Relaxed structures from a DFT study of SiH2Cl adsorbed on Si-terminated tetragonal MoSi2(112) precovered with 14.5 F per nm²

They can include metastable forms and reference structures, such as a clean host or a free molecule. Learned potentials proposed many of the starting structures, and made any amorphous part.

A slab (ClF18H2Mo24Si61), relaxed in rev-vdW-DF2 with the first 48 atoms held:
106
Lattice="12.8556 0 0 -3.222 9.6417 0 0 0 25" pbc="T T F"
Si 3.178 3.18 6
Si 9.606 3.18 6
Si -0.039 6.394 6
Si 6.389 6.394 6
Si 3.172 9.608 6
Si 9.6 9.608 6
Si 5.609 2.397 6.673
Si 12.036 2.397 6.673
Si 2.392 5.611 6.673
Si 8.82 5.611 6.673
Si -0.825 8.825 6.673
Si 5.603 8.825 6.673
Mo 1.581 1.583 7.321
Mo 8.009 1.583 7.321
Mo 4.793 4.797 7.321
Mo 11.22 4.797 7.321
Mo 1.576 8.011 7.321
Mo 8.004 8.011 7.321
Si 3.982 0.769 7.968
Si 10.41 0.769 7.968
Si 0.765 3.983 7.968
Si 7.193 3.983 7.968
Si 3.977 7.197 7.968
Si 10.404 7.197 7.968
Si 3.196 3.199 8.641
Si 9.624 3.199 8.641
Si -0.02 6.413 8.641
Si 6.407 6.413 8.641
Si 3.191 9.627 8.641
Si 9.619 9.627 8.641
Mo 5.597 2.385 9.289
Mo 12.024 2.385 9.289
Mo 2.38 5.599 9.289
Mo 8.808 5.599 9.289
Mo -0.836 8.813 9.289
Mo 5.591 8.813 9.289
Si 1.57 1.571 9.937
Si 7.997 1.571 9.937
Si 4.781 4.785 9.937
Si 11.209 4.785 9.937
Si 1.564 7.999 9.937
Si 7.992 7.999 9.937
Si 4 0.787 10.609
Si 10.428 0.787 10.609
Si 0.784 4.001 10.609
Si 7.212 4.001 10.609
Si 3.995 7.215 10.609
Si 10.423 7.215 10.609
Mo 3.193 3.178 11.228
Mo 9.593 3.177 11.242
Mo 6.381 6.385 11.236
Mo 3.165 9.599 11.233
Mo 9.605 9.622 11.233
Mo -0.031 6.405 11.264
Si 5.59 2.325 11.886
Si 2.377 5.556 11.918
Si 11.971 2.38 12.034
Si 8.757 5.563 12.025
Si 5.563 8.75 12.042
Si -0.89 8.836 11.972
Si 8.035 1.552 12.431
Si 4.779 4.781 12.427
Si 1.614 1.622 12.49
Si -1.607 4.832 12.513
Si 1.561 7.994 12.496
Si 8.037 8.059 12.482
Mo 0.819 4.014 13.125
Mo 4.071 0.801 13.191
Mo 3.975 7.156 13.236
Mo 10.423 7.234 13.178
Mo 10.423 0.83 13.253
Mo 7.15 3.965 13.251
Si 0.003 6.325 13.826
Si 2.879 2.934 14.09
Si 9.207 9.229 14.341
Si 8.853 2.591 14.414
Si 2.561 9.02 14.417
Si 5.555 2.441 14.47
Si 5.549 5.634 14.506
Si 2.277 5.738 14.604
F 0.692 0.698 14.922
F 0.013 3.134 15.008
F 9.532 6.129 14.988
Si -1.114 8.197 14.968
F 6.357 9.282 15.039
F -0.174 9.559 15.022
Si 11.441 2.268 15.06
Si 8.114 5.262 15.106
Si 4.971 8.382 15.087
F 10.543 3.708 15.214
F 7.22 0.209 15.324
F 7.115 6.638 15.379
F 2.7 2.651 15.69
F 8.746 8.665 15.789
F 1.974 8.604 15.878
F 8.651 2.163 15.959
F 5.083 5.152 15.987
F 5.564 2.312 16.073
F -1.302 7.949 16.522
F 11.475 1.771 16.568
F 8.227 4.783 16.618
F 4.986 7.928 16.614
Si 2.082 5.556 16.987
Cl 0.063 5.233 17.353
H 2.848 4.397 17.503
H 2.485 6.826 17.639

A slab (ClF18H2Mo24Si61), relaxed in rev-vdW-DF2 with the first 48 atoms held:
106
Lattice="12.8556 0 0 -3.222 9.6417 0 0 0 25" pbc="T T F"
Si 3.178 3.18 6
Si 9.606 3.18 6
Si -0.039 6.394 6
Si 6.389 6.394 6
Si 3.172 9.608 6
Si 9.6 9.608 6
Si 5.609 2.397 6.673
Si 12.036 2.397 6.673
Si 2.392 5.611 6.673
Si 8.82 5.611 6.673
Si -0.825 8.825 6.673
Si 5.603 8.825 6.673
Mo 1.581 1.583 7.321
Mo 8.009 1.583 7.321
Mo 4.793 4.797 7.321
Mo 11.22 4.797 7.321
Mo 1.576 8.011 7.321
Mo 8.004 8.011 7.321
Si 3.982 0.769 7.968
Si 10.41 0.769 7.968
Si 0.765 3.983 7.968
Si 7.193 3.983 7.968
Si 3.977 7.197 7.968
Si 10.404 7.197 7.968
Si 3.196 3.199 8.641
Si 9.624 3.199 8.641
Si -0.02 6.413 8.641
Si 6.407 6.413 8.641
Si 3.191 9.627 8.641
Si 9.619 9.627 8.641
Mo 5.597 2.385 9.289
Mo 12.024 2.385 9.289
Mo 2.38 5.599 9.289
Mo 8.808 5.599 9.289
Mo -0.836 8.813 9.289
Mo 5.591 8.813 9.289
Si 1.57 1.571 9.937
Si 7.997 1.571 9.937
Si 4.781 4.785 9.937
Si 11.209 4.785 9.937
Si 1.564 7.999 9.937
Si 7.992 7.999 9.937
Si 4 0.787 10.609
Si 10.428 0.787 10.609
Si 0.784 4.001 10.609
Si 7.212 4.001 10.609
Si 3.995 7.215 10.609
Si 10.423 7.215 10.609
Mo 3.191 3.174 11.216
Mo 9.594 3.18 11.242
Mo -0.026 6.396 11.25
Mo 6.386 6.39 11.228
Mo 3.165 9.604 11.236
Mo 9.607 9.622 11.281
Si 5.562 2.333 11.94
Si 11.961 2.421 12.024
Si 2.385 5.536 11.952
Si 8.771 5.553 12.027
Si -0.843 8.82 11.967
Si 5.531 8.772 12.037
Si 8.004 1.585 12.433
Si 4.8 4.809 12.395
Si 1.619 1.61 12.474
Si -1.583 4.825 12.513
Si 1.569 7.974 12.517
Si 7.965 7.986 12.455
Mo 0.839 3.983 13.134
Mo 4.05 0.788 13.207
Mo 10.411 0.854 13.234
Mo -2.401 7.234 13.17
Mo 3.989 7.16 13.238
Mo 7.147 4.005 13.265
Si -0.066 6.333 13.819
Si 9.315 9.385 13.795
Si 2.751 2.766 14.297
Si 8.795 2.601 14.44
Si 2.583 9.045 14.42
Si 5.562 5.659 14.483
Si 5.508 2.481 14.581
Si 2.135 5.87 14.605
F 0.003 3.019 15.018
F 9.698 6.051 14.964
F 6.436 9.275 15.035
Si 11.385 2.263 15.073
F 4.065 3.697 15.068
Si 8.161 5.394 15.088
Si -1.425 8.426 15.074
Si 5.024 8.396 15.074
F -0.162 9.473 15.084
F 7.29 0.246 15.225
F 0.633 0.199 15.314
F 10.585 3.703 15.33
F 7.476 6.9 15.305
F 2.298 2.235 15.765
F 2.059 8.662 15.911
F 8.646 2.187 15.992
F 5.731 2.168 16.143
F 5.412 5.464 16.085
F 11.436 1.605 16.521
F 8.23 4.871 16.59
F -1.491 7.923 16.574
F 5.003 8.03 16.621
Si 2.007 5.594 16.97
Cl -0.002 5.225 17.346
H 2.791 4.404 17.389
H 2.422 6.814 17.705

A slab (F18Mo24Si60), relaxed in rev-vdW-DF2 with the first 48 atoms held:
102
Lattice="12.8556 0 0 -3.222 9.6417 0 0 0 25" pbc="T T F"
Si 3.178 3.18 6
Si 9.606 3.18 6
Si -0.039 6.394 6
Si 6.389 6.394 6
Si 3.172 9.608 6
Si 9.6 9.608 6
Si 5.609 2.397 6.673
Si 12.036 2.397 6.673
Si 2.392 5.611 6.673
Si 8.82 5.611 6.673
Si -0.825 8.825 6.673
Si 5.603 8.825 6.673
Mo 1.581 1.583 7.321
Mo 8.009 1.583 7.321
Mo 4.793 4.797 7.321
Mo 11.22 4.797 7.321
Mo 1.576 8.011 7.321
Mo 8.004 8.011 7.321
Si 3.982 0.769 7.968
Si 10.41 0.769 7.968
Si 0.765 3.983 7.968
Si 7.193 3.983 7.968
Si 3.977 7.197 7.968
Si 10.404 7.197 7.968
Si 3.196 3.199 8.641
Si 9.624 3.199 8.641
Si -0.02 6.413 8.641
Si 6.407 6.413 8.641
Si 3.191 9.627 8.641
Si 9.619 9.627 8.641
Mo 5.597 2.385 9.289
Mo 12.024 2.385 9.289
Mo 2.38 5.599 9.289
Mo 8.808 5.599 9.289
Mo -0.836 8.813 9.289
Mo 5.591 8.813 9.289
Si 1.57 1.571 9.937
Si 7.997 1.571 9.937
Si 4.781 4.785 9.937
Si 11.209 4.785 9.937
Si 1.564 7.999 9.937
Si 7.992 7.999 9.937
Si 4 0.787 10.609
Si 10.428 0.787 10.609
Si 0.784 4.001 10.609
Si 7.212 4.001 10.609
Si 3.995 7.215 10.609
Si 10.423 7.215 10.609
Mo 3.189 3.179 11.224
Mo 9.601 3.178 11.24
Mo -0.028 6.401 11.25
Mo 6.376 6.384 11.234
Mo 3.169 9.594 11.233
Mo 9.601 9.62 11.221
Si 2.353 5.596 11.821
Si 5.593 2.306 11.904
Si 11.992 2.361 12.027
Si 8.758 5.564 12.023
Si -0.892 8.847 11.987
Si 5.575 8.755 12.027
Si 8.038 1.558 12.433
Si 4.824 4.745 12.432
Si 1.638 1.636 12.525
Si -1.602 4.853 12.517
Si 1.552 7.989 12.522
Si 8.041 8.067 12.485
Mo 0.807 4.012 13.146
Mo 4.059 0.787 13.193
Mo 10.406 7.244 13.153
Mo 10.424 0.832 13.252
Mo 7.165 3.961 13.251
Mo 4.004 7.164 13.251
Si 0.055 6.313 13.805
Si 2.95 2.885 14.238
Si 2.77 5.256 14.195
Si 9.234 9.218 14.345
Si 8.846 2.571 14.424
Si 2.53 8.976 14.447
Si 5.503 2.498 14.495
Si 5.637 5.672 14.526
F 0.692 0.724 14.876
F -0.008 3.159 15.021
F 9.579 6.12 14.977
Si -1.032 8.093 14.95
F 6.354 9.305 15.05
F -0.177 9.511 15.041
Si 11.437 2.26 15.069
Si 8.169 5.247 15.086
Si 4.965 8.412 15.127
F 10.532 3.695 15.242
F 7.168 6.659 15.313
F 7.188 0.196 15.381
F 2.579 2.565 15.79
F 8.778 8.678 15.803
F 1.98 8.463 15.886
F 8.633 2.151 15.968
F 5.195 5.216 16.017
F 5.543 2.349 16.095
F -1.207 7.759 16.495
F 11.48 1.754 16.573
F 8.249 4.806 16.608
F 5.021 7.931 16.639
